Relaxed surfaces of B2CN (Pmma)

Miller indices refer to the conventional cell with roughly a = 2.5 Å, b = 2.5 Å, c = 7.9 Å. A slab's termination, or an adsorbate's site, needn't be the most stable one. Unless it was free, the lattice is the bulk crystal's, which may come from another functional.

A (012) slab (20 B, 10 C and 10 N atoms), relaxed in r2SCAN:
40
Lattice="2.5027 0 0 0 9.3775 0 0 0 22.4586" pbc="T T F"
N 0.626 0.684 6.621
C 1.877 7.746 6.6
B 1.877 9.323 6.601
C 0.626 7.017 6.709
B 0.626 5.495 6.825
B 1.877 3.22 6.873
N 1.877 4.698 6.995
B 0.626 2.083 7.167
N 0.626 2.093 8.817
B 1.877 4.626 8.785
B 0.626 6.872 8.973
C 1.877 9.121 9.023
B 1.877 1.299 9.284
N 1.877 6.089 9.286
C 0.626 8.398 9.266
B 0.626 3.537 9.387
B 1.877 6.075 10.923
C 1.877 1.19 10.991
N 0.626 3.541 10.962
B 0.626 8.313 11.048
B 1.877 2.736 11.41
C 0.626 0.481 11.467
B 0.626 4.974 11.536
N 1.877 7.508 11.497
B 1.877 7.512 13.072
B 0.626 0.373 13.174
C 1.877 2.652 13.193
N 0.626 4.96 13.173
C 0.626 1.928 13.436
B 1.877 4.177 13.485
N 1.877 8.956 13.641
B 0.626 6.423 13.674
B 1.877 8.966 15.292
N 0.626 6.351 15.464
B 1.877 5.554 15.633
B 0.626 7.83 15.586
C 1.877 4.032 15.75
N 1.877 0.988 15.838
B 0.626 1.726 15.857
C 0.626 3.303 15.858

A (011) slab (20 B, 10 C and 10 N atoms), relaxed in r2SCAN with the first 16 atoms held:
40
Lattice="2.5027 0 0 0 8.2771 0 0 0 25.0386" pbc="T T F"
N 0.626 0.494 10.239
B 1.877 7.895 10.522
B 1.877 2.986 10.771
B 0.626 1.708 11.184
B 0.626 5.076 11.433
N 1.877 4.2 11.716
C 1.877 7.265 12.063
C 0.626 6.488 12.314
N 0.626 1.276 12.661
B 1.877 0.401 12.944
B 1.877 3.769 13.193
B 0.626 2.49 13.606
B 0.626 5.858 13.854
N 1.877 4.983 14.137
C 1.877 8.048 14.484
C 0.626 7.271 14.735
B 0.626 3.586 6.644
C 0.626 5.156 6.662
C 1.877 5.854 6.833
N 1.877 2.877 6.879
B 1.877 7.314 7.439
N 0.626 7.969 7.775
B 1.877 2.21 8.203
B 0.626 0.888 8.673
B 0.626 4.263 9.219
N 1.877 3.451 9.267
C 0.626 5.695 9.803
C 1.877 6.46 9.813
B 1.877 1.174 15.162
N 0.626 1.986 15.22
B 1.877 4.485 15.526
B 0.626 3.345 15.982
B 0.626 6.542 16.374
N 1.877 5.631 16.557
C 0.626 7.749 17.371
B 1.877 4.571 17.585
C 1.877 0.051 17.761
B 0.626 3.525 17.963
B 1.877 1.454 18.378
N 0.626 2.181 18.481

A (013) slab (48 B, 24 C and 24 N atoms), relaxed in r2SCAN:
96
Lattice="5.0055 0 0 0 10.9689 0 0 0 23.8321" pbc="T T F"
B 4.389 9.836 6.512
N 0.639 10.602 6.47
N 3.133 10.602 6.469
B 1.886 9.889 6.691
C 4.389 8.343 6.915
B 0.218 0.881 7.028
B 3.554 0.88 7.028
C 1.886 8.364 6.965
C 0.635 7.673 7.217
C 3.137 7.672 7.212
B 0.635 6.204 7.59
B 3.137 6.204 7.589
N 1.886 5.456 7.899
N 4.389 5.452 7.89
B 1.886 3.97 7.99
B 4.39 3.967 7.982
N 0.658 1.446 8.356
N 3.115 1.446 8.355
B 0.634 2.974 8.617
B 3.139 2.974 8.617
B 1.886 0.775 8.99
B 4.389 0.778 9.049
C 1.886 10.163 9.008
C 4.389 10.168 9.07
B 0.634 7.945 9.364
B 3.139 7.946 9.369
C 0.635 9.503 9.413
C 3.138 9.504 9.413
B 1.886 5.733 9.632
B 4.389 5.73 9.637
N 1.886 7.254 9.87
N 4.389 7.251 9.869
N 0.635 3.265 10.189
N 3.138 3.266 10.188
B 0.637 4.781 10.471
B 3.136 4.782 10.47
C 1.886 0.954 10.693
C 4.389 0.966 10.697
B 1.886 2.6 10.823
B 4.389 2.601 10.836
B 0.635 9.755 11.154
B 3.138 9.754 11.155
C 0.638 0.387 11.297
C 3.135 0.378 11.295
B 1.885 7.556 11.462
B 4.391 7.555 11.464
N 1.886 9.066 11.76
N 4.39 9.066 11.761
N 0.636 5.096 12.004
N 3.137 5.096 12.003
B 0.637 6.606 12.302
B 3.136 6.607 12.3
C 1.883 2.806 12.467
C 4.392 2.815 12.469
B 1.887 4.407 12.61
B 4.389 4.408 12.609
B 0.635 0.593 12.941
B 3.138 0.592 12.928
C 0.635 2.239 13.071
C 3.138 2.227 13.067
B 1.885 9.381 13.294
B 4.391 9.38 13.294
N 1.887 10.897 13.575
N 4.389 10.895 13.576
N 0.635 6.908 13.894
N 3.138 6.911 13.895
B 0.635 8.429 14.132
B 3.138 8.432 14.128
C 1.887 4.659 14.351
C 4.389 4.658 14.351
B 1.888 6.217 14.4
B 4.388 6.216 14.395
B 3.138 2.415 14.715
C 3.138 3.994 14.694
B 0.635 2.418 14.774
C 0.635 3.999 14.756
B 1.888 0.219 15.147
B 4.388 0.219 15.147
N 1.864 1.747 15.408
N 4.412 1.747 15.409
B 0.636 10.192 15.774
B 3.137 10.195 15.782
N 0.636 8.706 15.865
N 3.138 8.71 15.874
B 1.887 7.957 16.174
B 4.39 7.958 16.175
C 1.887 6.489 16.547
C 4.39 6.489 16.552
B 2.304 2.312 16.736
B 3.973 2.313 16.736
C 0.635 5.798 16.8
C 3.138 5.818 16.849
B 0.636 4.273 17.073
N 1.883 3.56 17.294
N 4.394 3.56 17.295
B 3.138 4.326 17.252

A (010) slab (20 B, 10 C and 10 N atoms), relaxed in r2SCAN:
40
Lattice="2.5027 0 0 0 7.8762 0 0 0 25.9038" pbc="T T F"
N 1.877 6.163 6.644
B 0.626 5.418 6.677
C 0.626 3.986 7.296
C 1.877 3.425 7.743
B 1.877 7.162 7.729
B 0.626 0.426 8.107
B 1.877 2.458 9.007
N 0.626 1.496 9.07
N 1.877 6.312 9.162
B 0.626 5.51 9.361
C 1.877 3.496 10.347
B 0.626 0.648 10.425
C 0.626 4.338 10.352
B 1.877 7.222 10.465
B 1.877 2.475 11.638
N 0.626 1.544 11.66
B 0.626 5.399 11.709
N 1.877 6.33 11.709
B 0.626 0.667 12.935
C 1.877 3.533 12.948
C 0.626 4.343 12.955
B 1.877 7.209 12.969
N 0.626 1.546 14.195
B 1.877 2.478 14.195
N 1.877 6.332 14.244
B 0.626 5.402 14.265
B 0.626 0.654 15.439
B 1.877 7.228 15.479
C 1.877 3.538 15.552
C 0.626 4.38 15.557
B 1.877 2.366 16.543
N 0.626 1.564 16.741
N 1.877 6.38 16.834
B 0.626 5.418 16.896
B 1.877 7.45 17.797
B 0.626 0.714 18.175
C 0.626 4.452 18.161
C 1.877 3.891 18.608
B 1.877 2.458 19.227
N 0.626 1.713 19.26

A (011) slab (60 B, 30 C and 30 N atoms), relaxed in r2SCAN with the first 48 atoms held:
120
Lattice="7.5082 0 0 2.5027 8.2771 0 0 0 25.0386" pbc="T T F"
N 4.38 7.783 10.239
N 6.883 7.783 10.239
N 9.385 7.783 10.239
B 0.626 0.382 10.522
B 3.128 0.382 10.522
B 5.631 0.382 10.522
B 3.128 5.291 10.771
B 5.631 5.291 10.771
B 8.134 5.291 10.771
B 4.38 6.569 11.184
B 6.883 6.569 11.184
B 9.385 6.569 11.184
B 1.877 3.201 11.433
B 4.38 3.201 11.433
B 6.883 3.201 11.433
N 3.128 4.077 11.716
N 5.631 4.077 11.716
N 8.134 4.077 11.716
C 0.626 1.012 12.063
C 3.128 1.012 12.063
C 5.631 1.012 12.063
C 1.877 1.789 12.314
C 4.38 1.789 12.314
C 6.883 1.789 12.314
N 4.38 7.001 12.661
N 6.883 7.001 12.661
N 9.385 7.001 12.661
B 3.128 7.877 12.944
B 5.631 7.877 12.944
B 8.134 7.877 12.944
B 3.128 4.508 13.193
B 5.631 4.508 13.193
B 8.134 4.508 13.193
B 1.877 5.787 13.606
B 4.38 5.787 13.606
B 6.883 5.787 13.606
B 1.877 2.419 13.854
B 4.38 2.419 13.854
B 6.883 2.419 13.854
N 3.128 3.294 14.137
N 5.631 3.294 14.137
N 8.134 3.294 14.137
C 0.626 0.229 14.484
C 3.128 0.229 14.484
C 5.631 0.229 14.484
C 1.877 1.006 14.735
C 4.38 1.006 14.735
C 6.883 1.006 14.735
B 1.877 4.69 6.644
B 4.38 4.69 6.643
B 6.883 4.69 6.644
C 1.877 3.12 6.659
C 4.38 3.119 6.659
C 6.883 3.12 6.659
C 3.128 2.422 6.83
C 5.631 2.422 6.83
C 8.134 2.422 6.83
N 3.128 5.398 6.879
N 5.631 5.398 6.879
N 8.134 5.398 6.879
B 0.626 0.962 7.436
B 3.128 0.962 7.437
B 5.631 0.962 7.436
N 1.877 0.308 7.774
N 4.38 0.308 7.774
N 6.883 0.308 7.774
B 3.128 6.066 8.203
B 5.631 6.066 8.203
B 8.134 6.066 8.203
B 4.38 7.389 8.673
B 6.883 7.389 8.673
B 9.385 7.389 8.673
B 1.877 4.014 9.22
B 4.38 4.014 9.22
B 6.883 4.014 9.22
N 3.128 4.826 9.267
N 5.631 4.826 9.267
N 8.134 4.826 9.267
C 0.626 1.817 9.813
C 3.128 1.816 9.813
C 5.631 1.817 9.813
C 1.877 2.581 9.802
C 4.38 2.581 9.802
C 6.883 2.581 9.802
N 4.363 6.286 15.215
N 6.883 6.287 15.229
N 9.402 6.286 15.213
B 3.128 7.11 15.156
B 5.627 7.091 15.165
B 8.138 7.092 15.166
B 3.127 3.752 15.487
B 5.589 3.809 15.549
B 8.176 3.809 15.548
B 1.972 4.923 15.995
B 4.285 4.922 15.996
B 6.883 4.927 16.029
B 6.884 1.718 16.339
B 1.881 1.78 16.426
B 4.374 1.78 16.425
N 3.128 2.674 16.546
N 5.651 2.645 16.568
N 8.115 2.647 16.568
B 3.128 3.996 17.332
C 1.876 0.542 17.379
C 6.886 0.525 17.357
C 4.377 0.554 17.393
B 5.876 3.659 17.639
B 7.889 3.659 17.64
C 3.129 8.214 17.741
C 5.629 8.256 17.784
C 8.136 8.253 17.775
B 1.742 4.761 17.913
B 4.515 4.76 17.912
B 6.883 4.913 17.95
B 3.129 6.793 18.337
B 5.629 6.87 18.429
B 8.137 6.871 18.429
N 1.856 6.097 18.46
N 4.402 6.096 18.459
N 6.883 6.173 18.616
